Relaxed structures: Pm-3m KMgF3(100) on Cmc21 Sr2Nb2O7(010)

3 cells of KMgF3(100) on 2 of Sr2Nb2O7(010), with [010] along [100]; the film is strained by +0.3% and −3.6% in the plane and +1.2% along its normal. The learned potential PET-MAD placed the film on the substrate, for up to three pairs of terminations. DFT then relaxed up to 6 Å on each side of the interface, with the rest of the substrate held and the rest of the film rigid, and the same atoms of each slab alone.

The interface (45 F, 15 K, 15 Mg, 16 Nb, 56 O and 16 Sr atoms), relaxed in r2SCAN+rVV10:
163
Lattice="3.9609 0 0 0 11.4264 0 0 0 60.48" pbc="T T F"
O 0.002 1.044 7.835
O 0.002 6.757 7.835
O 0.003 3.892 8.212
O 0.003 9.605 8.212
Sr 1.982 2.408 8.524
Sr 1.982 8.121 8.524
Nb 0.004 5.456 9.106
Nb 0.004 11.169 9.106
O 1.982 5.666 9.488
O 1.982 11.379 9.488
O 0.002 1.749 10.515
O 0.002 7.462 10.515
O 0.002 4.607 11.06
O 0.002 10.32 11.06
Nb 0.012 2.877 11.97
Nb 0.012 8.59 11.97
Sr 1.985 0.021 12.122
Sr 1.985 5.734 12.122
O 1.982 2.993 12.205
O 1.982 8.706 12.205
O 0 1.424 13.312
O 0 7.137 13.312
O 0 4.28 13.727
O 0 9.994 13.727
O 1.98 0.142 14.823
O 1.98 5.855 14.823
Sr 1.98 2.875 14.897
Sr 1.98 8.588 14.897
Nb 0 0.006 15.074
Nb 0 5.72 15.074
O 0 1.74 15.992
O 0 7.453 15.992
O 0 4.558 16.494
O 0 10.271 16.494
O 1.98 2.883 17.547
O 1.98 8.596 17.547
Nb 0 2.689 17.849
Nb 0 8.402 17.849
O 0 1.18 18.861
O 0 6.893 18.861
Sr 1.98 5.352 19.017
Sr 1.98 11.065 19.017
O 0 3.9 19.262
O 0 9.613 19.262
O 1.98 1.043 21.103
O 1.98 6.756 21.103
Sr 0 2.495 21.348
Sr 0 8.209 21.348
O 1.98 4.036 21.505
O 1.98 9.749 21.505
Nb 1.98 5.546 22.516
Nb 1.98 11.259 22.516
O 0 0.026 22.819
O 0 5.739 22.819
O 1.98 1.701 23.871
O 1.98 7.414 23.871
O 1.98 4.597 24.374
O 1.98 10.31 24.374
Nb 1.98 2.863 25.292
Nb 1.98 8.576 25.292
Sr 0 0.018 25.468
O 0 2.998 25.543
Sr 0 5.731 25.468
O 0 8.712 25.543
O 1.98 1.424 26.638
O 1.98 7.137 26.638
O 1.98 4.28 27.054
O 1.98 9.994 27.054
O 0.001 5.869 28.148
O 0.001 0.133 28.168
Sr 0.001 2.91 28.228
Sr 0.001 8.564 28.268
Nb 1.982 0.021 28.36
Nb 1.98 5.722 28.418
O 1.981 1.743 29.268
O 1.982 7.425 29.409
O 1.982 4.517 29.791
O 1.982 10.283 29.802
O 0.002 2.817 30.846
O 0.002 8.556 30.931
Nb 1.981 2.678 31.157
Nb 1.982 8.374 31.307
Sr 0.002 11.113 31.632
O 1.982 1.087 31.992
O 1.982 6.955 32.471
O 1.982 9.789 32.463
O 1.982 3.824 32.615
Sr 0.001 5.293 32.767
F 0.002 10.992 34.193
F 0.001 7.08 34.546
Mg 1.982 10.914 34.488
Mg 1.982 3.308 34.625
F 0.001 3.49 34.588
F 1.981 1.413 34.71
F 1.982 5.299 34.683
Mg 1.982 7.232 34.658
F 1.982 9.07 34.956
K 0.001 1.428 36.574
F 1.982 3.36 36.624
F 1.982 11.011 36.597
K 0.001 5.25 36.69
F 1.982 7.101 36.659
K 0.002 9.078 36.667
F 1.982 1.445 38.639
F 0.002 3.343 38.627
Mg 1.982 3.341 38.634
F 0.002 7.16 38.649
Mg 1.982 7.155 38.647
F 1.982 9.064 38.625
F 0.002 10.967 38.622
Mg 1.982 10.973 38.613
F 1.982 5.247 38.66
K 0.002 1.443 40.639
F 1.982 3.347 40.639
K 0.002 5.252 40.639
F 1.982 7.156 40.639
K 0.002 9.06 40.639
F 1.982 10.965 40.639
F 1.982 1.443 42.638
F 0.002 3.347 42.638
Mg 1.982 3.347 42.638
F 1.982 5.252 42.638
F 0.002 7.156 42.638
Mg 1.982 7.156 42.638
F 1.982 9.06 42.638
F 0.002 10.965 42.638
Mg 1.982 10.965 42.638
K 0.002 1.443 44.638
F 1.982 3.347 44.638
K 0.002 5.252 44.638
F 1.982 7.156 44.638
K 0.002 9.06 44.638
F 1.982 10.965 44.638
F 1.982 1.443 46.637
F 0.002 3.347 46.637
Mg 1.982 3.347 46.637
F 1.982 5.252 46.637
F 0.002 7.156 46.637
Mg 1.982 7.156 46.637
F 1.982 9.06 46.637
F 0.002 10.965 46.637
Mg 1.982 10.965 46.637
K 3.959 1.438 48.635
F 1.98 3.346 48.642
K 3.959 5.247 48.635
F 1.98 7.155 48.642
K 3.959 9.056 48.635
F 1.98 10.964 48.642
F 1.98 1.443 50.639
F 0 3.348 50.641
F 1.98 5.252 50.639
F 0 7.157 50.641
F 1.98 9.06 50.639
F 0 10.965 50.641
Mg 1.98 3.347 50.652
Mg 1.98 7.156 50.652
Mg 1.98 10.965 50.652
K 0.002 1.443 52.599
K 0.002 5.252 52.599
K 0.002 9.06 52.599
F 1.98 3.348 52.652
F 1.98 7.157 52.652
F 1.98 10.966 52.652

The strained slab of Pm-3m KMgF3(100) alone (45 F, 15 K and 15 Mg atoms), relaxed in r2SCAN+rVV10:
75
Lattice="3.9609 0 0 0 11.4264 0 0 0 32" pbc="T T F"
F 1.977 1.441 6.919
F 1.978 5.249 6.923
F 1.977 9.057 6.927
Mg 1.98 3.345 7.112
F 3.96 3.345 7.056
Mg 1.98 7.153 7.114
F 3.96 7.153 7.056
Mg 1.979 10.963 7.113
F 3.96 10.962 7.054
K 0.003 1.442 9.015
K 3.959 5.247 9.014
K 0.003 9.057 9.013
F 1.981 3.342 9.067
F 1.981 7.152 9.068
F 1.98 10.964 9.068
F 1.982 1.44 11.061
F 0.002 3.344 11.06
Mg 1.983 3.344 11.071
F 1.982 5.249 11.06
F 0.002 7.153 11.062
Mg 1.983 7.153 11.07
F 1.982 9.057 11.058
F 0.002 10.961 11.062
Mg 1.983 10.962 11.071
K 0.003 1.439 13.068
F 1.983 3.343 13.068
K 0.003 5.247 13.068
F 1.983 7.152 13.068
K 0.003 9.056 13.068
F 1.983 10.961 13.068
F 1.983 1.439 15.067
F 0.003 3.343 15.067
Mg 1.983 3.343 15.067
F 1.983 5.247 15.067
F 0.003 7.152 15.067
Mg 1.983 7.152 15.067
F 1.983 9.056 15.067
F 0.003 10.961 15.067
Mg 1.983 10.961 15.067
K 0.003 1.439 17.067
F 1.983 3.343 17.067
K 0.003 5.247 17.067
F 1.983 7.152 17.067
K 0.003 9.056 17.067
F 1.983 10.961 17.067
F 1.983 1.439 19.066
F 0.003 3.343 19.066
Mg 1.983 3.343 19.066
F 1.983 5.247 19.066
F 0.003 7.152 19.066
Mg 1.983 7.152 19.066
F 1.983 9.056 19.066
F 0.003 10.961 19.066
Mg 1.983 10.961 19.066
K 3.96 1.434 21.064
F 1.981 3.342 21.071
K 3.96 5.243 21.064
F 1.981 7.151 21.071
K 3.96 9.052 21.064
F 1.981 10.96 21.071
F 1.981 1.439 23.068
F 0.001 3.344 23.07
Mg 1.981 3.343 23.081
F 1.981 5.248 23.068
F 0.001 7.152 23.07
Mg 1.981 7.152 23.081
F 1.981 9.056 23.068
F 0.001 10.961 23.07
Mg 1.981 10.961 23.081
K 0.003 1.439 25.028
K 0.003 5.247 25.028
K 0.003 9.056 25.028
F 1.981 3.344 25.081
F 1.981 7.153 25.081
F 1.981 10.961 25.081

The interface (45 F, 15 K, 15 Mg, 16 Nb, 56 O and 16 Sr atoms), relaxed in r2SCAN+rVV10:
163
Lattice="3.9609 0 0 0 11.4264 0 0 0 60.48" pbc="T T F"
O 0.002 1.044 7.697
O 0.002 6.757 7.697
O 0.003 3.892 8.075
O 0.003 9.605 8.075
Sr 1.982 2.408 8.386
Sr 1.982 8.121 8.386
Nb 0.004 5.456 8.969
Nb 0.004 11.169 8.969
O 1.982 5.666 9.351
O 1.982 11.379 9.351
O 0.002 1.749 10.378
O 0.002 7.462 10.378
O 0.002 4.607 10.923
O 0.002 10.32 10.923
Nb 0.012 2.877 11.833
Nb 0.012 8.59 11.833
Sr 1.985 0.021 11.985
Sr 1.985 5.734 11.985
O 1.982 2.993 12.068
O 1.982 8.706 12.068
O 0 1.424 13.174
O 0 7.137 13.174
O 0 4.28 13.59
O 0 9.994 13.59
O 1.98 0.142 14.685
O 1.98 5.855 14.685
Sr 1.98 2.875 14.76
Sr 1.98 8.588 14.76
Nb 0 0.006 14.936
Nb 0 5.72 14.936
O 0 1.74 15.854
O 0 7.453 15.854
O 0 4.558 16.357
O 0 10.271 16.357
O 1.98 2.883 17.41
O 1.98 8.596 17.41
Nb 0 2.689 17.712
Nb 0 8.402 17.712
O 0 1.18 18.724
O 0 6.893 18.724
Sr 1.98 5.352 18.88
Sr 1.98 11.065 18.88
O 0 3.9 19.125
O 0 9.613 19.125
O 1.98 1.043 20.966
O 1.98 6.756 20.966
Sr 0 2.495 21.211
Sr 0 8.209 21.211
O 1.98 4.036 21.368
O 1.98 9.749 21.368
Nb 1.98 5.546 22.379
Nb 1.98 11.259 22.379
O 0 0.026 22.681
O 0 5.739 22.681
O 1.98 1.701 23.734
O 1.98 7.414 23.734
O 1.98 4.597 24.237
O 1.98 10.31 24.237
Nb 1.98 2.863 25.155
Nb 1.98 8.576 25.155
Sr 0 0.018 25.331
Sr 0 5.731 25.331
O 0 2.998 25.406
O 0 8.712 25.406
O 1.98 1.424 26.501
O 1.98 7.137 26.501
O 1.98 4.28 26.917
O 1.98 9.994 26.917
O 0.001 0.136 28.017
O 0.001 5.857 28.013
Sr 0.001 2.872 28.074
Sr 0.001 8.588 28.117
Nb 1.981 0.001 28.256
Nb 1.981 5.727 28.258
O 1.981 1.743 29.158
O 1.981 7.448 29.194
O 1.981 4.563 29.681
O 1.981 10.272 29.682
O 0.002 2.85 30.72
O 0.001 8.535 30.762
Nb 1.983 2.649 31.034
Nb 1.983 8.335 31.107
O 1.982 1.127 32.02
Sr 0.002 5.242 31.999
Sr 0.002 11.06 31.966
O 1.982 6.796 32.071
O 1.982 3.893 32.383
O 1.982 9.655 32.377
F 0.002 0.313 34.484
K 1.982 2.396 34.549
F 0.002 4.577 34.518
K 1.983 6.364 34.781
F 0.002 8.109 34.774
K 1.983 9.897 34.885
F 0.002 2.416 36.421
Mg 0.003 4.327 36.548
Mg 0.003 0.51 36.558
F 1.983 0.531 36.581
F 1.983 4.299 36.573
F 0.003 6.214 36.748
Mg 0.003 8.119 36.727
F 0.003 10.039 36.735
F 1.983 8.115 36.787
F 0.003 0.568 38.606
K 1.983 2.418 38.611
F 0.003 4.254 38.607
K 1.983 6.187 38.666
F 0.003 8.132 38.691
K 1.983 10.057 38.674
Mg 0.003 0.508 40.647
F 1.983 0.508 40.647
F 0.003 2.413 40.647
Mg 0.003 4.317 40.647
F 1.983 4.317 40.647
F 0.003 6.221 40.647
Mg 0.003 8.126 40.647
F 1.983 8.126 40.647
F 0.003 10.03 40.647
F 0.003 0.508 42.647
K 1.983 2.413 42.647
F 0.003 4.317 42.647
K 1.983 6.221 42.647
F 0.003 8.126 42.647
K 1.983 10.03 42.647
Mg 0.003 0.508 44.646
F 1.983 0.508 44.646
F 0.003 2.413 44.646
Mg 0.003 4.317 44.646
F 1.983 4.317 44.646
F 0.003 6.221 44.646
Mg 0.003 8.126 44.646
F 1.983 8.126 44.646
F 0.003 10.03 44.646
F 0.003 0.508 46.645
K 1.983 2.413 46.645
F 0.003 4.317 46.645
K 1.983 6.221 46.645
F 0.003 8.126 46.645
K 1.983 10.03 46.645
Mg 0.004 0.51 48.643
Mg 0.004 4.318 48.643
Mg 0.004 8.127 48.643
F 1.983 0.508 48.651
F 0 2.413 48.652
F 1.983 4.317 48.651
F 0 6.222 48.652
F 1.983 8.126 48.651
F 0 10.031 48.652
F 0.002 0.508 50.644
F 0.002 4.317 50.644
F 0.002 8.126 50.644
K 1.981 2.412 50.691
K 1.981 6.22 50.691
K 1.981 10.029 50.691
Mg 0.001 0.51 52.598
F 1.982 0.508 52.646
Mg 0.001 4.319 52.598
F 1.982 4.316 52.646
Mg 0.001 8.128 52.598
F 1.982 8.125 52.646
F 3.957 2.415 52.792
F 3.957 6.224 52.792
F 3.957 10.032 52.792

The strained slab of Pm-3m KMgF3(100) alone (45 F, 15 K and 15 Mg atoms), relaxed in r2SCAN+rVV10:
75
Lattice="3.9609 0 0 0 11.4264 0 0 0 32" pbc="T T F"
F 0.005 0.506 6.921
F 0.005 4.315 6.922
F 0.006 8.123 6.923
K 1.986 2.409 6.978
K 1.987 6.218 6.979
K 1.991 10.027 6.98
Mg 0.006 0.506 8.913
F 1.986 0.505 8.931
F 0.005 2.41 8.937
Mg 0.005 4.314 8.914
F 1.986 4.314 8.931
F 0.005 6.219 8.938
Mg 0.006 8.123 8.914
F 1.986 8.123 8.931
F 0.005 10.027 8.937
F 0.006 0.506 10.93
K 1.988 2.409 10.938
F 0.006 4.314 10.93
K 1.987 6.218 10.939
F 0.006 8.123 10.93
K 1.986 10.027 10.939
Mg 0.006 0.506 12.936
F 1.987 0.506 12.936
F 0.006 2.41 12.936
Mg 0.006 4.314 12.936
F 1.987 4.314 12.936
F 0.006 6.219 12.936
Mg 0.006 8.123 12.936
F 1.987 8.123 12.936
F 0.006 10.028 12.936
F 0.006 0.506 14.935
K 1.987 2.41 14.935
F 0.006 4.314 14.935
K 1.987 6.219 14.935
F 0.006 8.123 14.935
K 1.987 10.028 14.935
Mg 0.006 0.506 16.935
F 1.987 0.506 16.935
F 0.006 2.41 16.935
Mg 0.006 4.314 16.935
F 1.987 4.314 16.935
F 0.006 6.219 16.935
Mg 0.006 8.123 16.935
F 1.987 8.123 16.935
F 0.006 10.028 16.935
F 0.006 0.506 18.934
K 1.987 2.41 18.934
F 0.006 4.314 18.934
K 1.987 6.219 18.934
F 0.006 8.123 18.934
K 1.987 10.028 18.934
Mg 0.007 0.507 20.932
F 1.986 0.506 20.939
F 0.004 2.411 20.941
Mg 0.007 4.316 20.932
F 1.986 4.315 20.939
F 0.004 6.22 20.941
Mg 0.007 8.125 20.932
F 1.986 8.124 20.939
F 0.004 10.028 20.941
F 0.006 0.506 22.933
F 0.006 4.314 22.933
F 0.006 8.123 22.933
K 1.985 2.409 22.979
K 1.985 6.218 22.979
K 1.985 10.027 22.979
Mg 0.005 0.508 24.886
F 1.985 0.505 24.935
Mg 0.005 4.316 24.886
F 1.985 4.314 24.935
Mg 0.005 8.125 24.886
F 1.985 8.123 24.935
F 0 2.412 25.08
F 0 6.221 25.08
F 0 10.03 25.08
